Relaxed point defects in Ga4SeS3 (P63/mmc)

Each is one defect in a periodic cell, named by the atoms that it adds and removes. Nearby atoms may have rearranged, and its site needn't be the most stable one. Unless it was free, the lattice is the bulk crystal's, which may come from another functional.

One interstitial Ga atom (Ga113S84Se28, charge +2, atomic moments summing to 0.7 μB), relaxed in r2SCAN+rVV10:
225
Lattice="7.2439 0 -15.7502 3.622 18.8202 0 18.1098 6.2734 0" pbc="T T T"
Se 14.491 4.18 -14.237
Se 10.864 10.449 -14.237
Se 25.352 10.443 -14.224
Se 18.107 10.462 -14.242
Se 14.473 16.735 -14.221
Se 21.734 16.732 -14.24
Se 25.369 23.009 -14.23
S 10.868 4.187 -14.077
S 18.119 4.182 -14.082
S 9.053 7.311 -14.08
S 12.675 7.318 -14.088
S 16.297 7.315 -14.089
S 19.911 7.318 -14.084
S 14.486 10.454 -14.087
S 21.726 10.467 -14.085
S 12.682 13.584 -14.08
S 16.291 13.597 -14.083
S 19.919 13.599 -14.091
S 23.54 13.589 -14.081
S 18.104 16.733 -14.081
S 25.353 16.726 -14.086
S 16.306 19.862 -14.077
S 19.928 19.864 -14.088
S 23.555 19.868 -14.081
S 27.163 19.854 -14.081
S 9.023 1.027 -13.982
S 23.569 7.306 -13.983
S 10.865 16.758 -13.986
Ga 10.932 2.127 -13.003
Ga 9.078 5.246 -13.011
Ga 16.325 5.238 -13.027
Ga 19.895 5.238 -13.016
Ga 12.668 5.251 -13.022
Ga 10.866 8.334 -13.022
Ga 18.089 8.349 -13.028
Ga 14.487 8.362 -13.029
Ga 21.659 8.408 -13.007
Ga 9.031 11.491 -13.016
Ga 12.699 11.495 -13.02
Ga 16.272 11.515 -13.027
Ga 19.928 11.531 -13.024
Ga 23.513 11.524 -13.014
Ga 10.867 14.556 -13.001
Ga 14.492 14.605 -13.01
Ga 18.109 14.637 -13.025
Ga 21.727 14.618 -13.026
Ga 25.352 14.639 -13.022
Ga 16.327 17.783 -13.01
Ga 19.902 17.786 -13.026
Ga 23.567 17.785 -13.023
Ga 18.13 20.887 -13.023
Ga 21.739 20.906 -13.025
Ga 25.357 20.881 -13.014
Ga 7.242 2.133 -12.912
Ga 12.703 17.753 -12.912
Ga 27.133 24.028 -12.918
Ga 10.87 2.091 -10.552
Ga 9.074 5.247 -10.574
Ga 12.662 5.247 -10.587
Ga 16.321 5.244 -10.591
Ga 19.897 5.235 -10.58
Ga 10.866 8.339 -10.587
Ga 18.102 8.348 -10.593
Ga 7.242 8.368 -10.581
Ga 14.486 8.365 -10.586
Ga 21.724 8.375 -10.559
Ga 9.027 11.502 -10.582
Ga 12.697 11.501 -10.586
Ga 16.274 11.511 -10.593
Ga 19.935 11.526 -10.589
Ga 23.524 11.525 -10.578
Ga 10.866 14.626 -10.554
Ga 14.494 14.606 -10.573
Ga 18.112 14.633 -10.583
Ga 21.73 14.618 -10.59
Ga 16.325 17.776 -10.575
Ga 19.902 17.781 -10.591
Ga 23.562 17.783 -10.588
Ga 18.12 20.883 -10.589
Ga 21.729 20.907 -10.584
Ga 25.35 20.884 -10.578
Ga 7.245 2.086 -10.491
Ga 9.062 17.777 -10.498
Ga 12.671 17.772 -10.489
S 5.42 1.052 -9.497
S 10.87 4.187 -9.531
S 9.057 7.322 -9.527
S 12.675 7.318 -9.529
S 16.301 7.319 -9.534
S 19.912 7.319 -9.535
S 7.239 10.457 -9.524
S 14.489 10.455 -9.531
S 21.728 10.468 -9.531
S 9.049 13.585 -9.526
S 12.681 13.583 -9.527
S 16.3 13.585 -9.527
S 19.925 13.595 -9.526
S 23.538 13.598 -9.528
S 10.864 16.714 -9.49
S 18.114 16.727 -9.529
S 12.686 19.869 -9.489
S 16.306 19.862 -9.531
S 19.92 19.86 -9.531
S 23.544 19.862 -9.532
S 21.729 23.004 -9.534
Se 14.49 4.18 -9.383
Se 10.864 10.453 -9.373
Se 18.109 10.459 -9.381
Se 21.732 16.729 -9.376
Se 7.242 4.212 -9.337
Se 14.512 16.712 -9.336
Se 25.332 22.989 -9.341
Se 3.644 2.105 -6.409
Se 7.244 8.364 -6.374
Se 14.464 8.382 -6.415
Se 10.867 14.635 -6.369
Se 18.112 14.641 -6.377
Se 14.486 20.914 -6.367
Se 21.734 20.882 -6.413
S 16.289 5.224 -6.261
S 18.112 8.38 -6.26
S 23.555 24.042 -6.254
S 7.247 2.09 -6.216
S 5.432 5.232 -6.218
S 9.056 5.234 -6.22
S 12.67 5.232 -6.219
S 10.862 8.367 -6.221
S 5.438 11.496 -6.223
S 9.051 11.499 -6.224
S 12.676 11.509 -6.223
S 16.295 11.511 -6.223
S 19.927 11.509 -6.224
S 7.248 14.626 -6.219
S 14.487 14.639 -6.22
S 21.736 14.637 -6.226
S 9.064 17.775 -6.215
S 12.675 17.775 -6.217
S 16.301 17.776 -6.221
S 19.919 17.772 -6.223
S 18.106 20.906 -6.22
Ga 16.305 7.321 -5.261
Ga 19.914 7.316 -5.252
Ga 21.731 23.008 -5.259
Ga 3.626 4.21 -5.172
Ga 7.247 4.187 -5.166
Ga 10.856 4.211 -5.162
Ga 5.414 7.311 -5.163
Ga 9.074 7.313 -5.16
Ga 12.651 7.317 -5.175
Ga 7.246 10.476 -5.16
Ga 10.864 10.461 -5.167
Ga 14.482 10.487 -5.177
Ga 18.11 10.468 -5.197
Ga 5.452 13.568 -5.172
Ga 9.041 13.567 -5.161
Ga 12.702 13.582 -5.158
Ga 16.279 13.593 -5.164
Ga 19.949 13.591 -5.168
Ga 7.252 16.719 -5.191
Ga 10.874 16.746 -5.157
Ga 14.49 16.729 -5.164
Ga 21.734 16.726 -5.169
Ga 18.11 16.755 -5.163
Ga 12.655 19.849 -5.159
Ga 16.314 19.847 -5.163
Ga 19.902 19.846 -5.176
Ga 9.078 19.858 -5.17
Ga 18.106 23.003 -5.198
Ga 1.843 1.065 -2.832
Ga 16.273 7.341 -2.839
Ga 21.734 22.961 -2.838
Ga 3.619 4.213 -2.736
Ga 7.237 4.188 -2.725
Ga 10.846 4.206 -2.727
Ga 5.409 7.309 -2.728
Ga 9.074 7.308 -2.724
Ga 12.649 7.311 -2.74
Ga 3.624 10.455 -2.728
Ga 7.249 10.476 -2.724
Ga 10.867 10.456 -2.726
Ga 14.484 10.489 -2.741
Ga 18.109 10.538 -2.749
Ga 5.463 13.57 -2.736
Ga 9.048 13.563 -2.726
Ga 12.704 13.579 -2.723
Ga 16.277 13.599 -2.73
Ga 19.945 13.603 -2.734
Ga 7.317 16.686 -2.743
Ga 10.886 16.744 -2.722
Ga 14.489 16.732 -2.722
Ga 18.11 16.76 -2.728
Ga 16.308 19.843 -2.728
Ga 19.898 19.847 -2.739
Ga 9.081 19.856 -2.734
Ga 12.651 19.856 -2.723
Ga 18.044 22.967 -2.748
S 18.111 8.336 -1.764
S 5.407 17.788 -1.767
S 19.953 24.066 -1.769
S 1.813 5.24 -1.669
S 5.421 5.226 -1.669
S 9.049 5.23 -1.662
S 12.67 5.231 -1.673
S 3.623 8.367 -1.664
S 10.872 8.361 -1.669
S 5.436 11.505 -1.669
S 9.057 11.495 -1.659
S 12.684 11.497 -1.667
S 16.294 11.509 -1.67
S 7.25 14.627 -1.665
S 14.49 14.64 -1.663
S 9.065 17.776 -1.666
S 12.679 17.779 -1.661
S 16.301 17.776 -1.662
S 19.923 17.783 -1.67
S 10.857 20.912 -1.668
S 18.108 20.907 -1.673
Se 3.607 2.085 -1.52
Se 7.242 8.362 -1.51
Se 14.503 8.358 -1.53
Se 10.869 14.632 -1.508
Se 18.112 14.644 -1.513
Se 3.624 14.65 -1.526
Se 14.485 20.914 -1.513
Ga -0.001 0.001 0
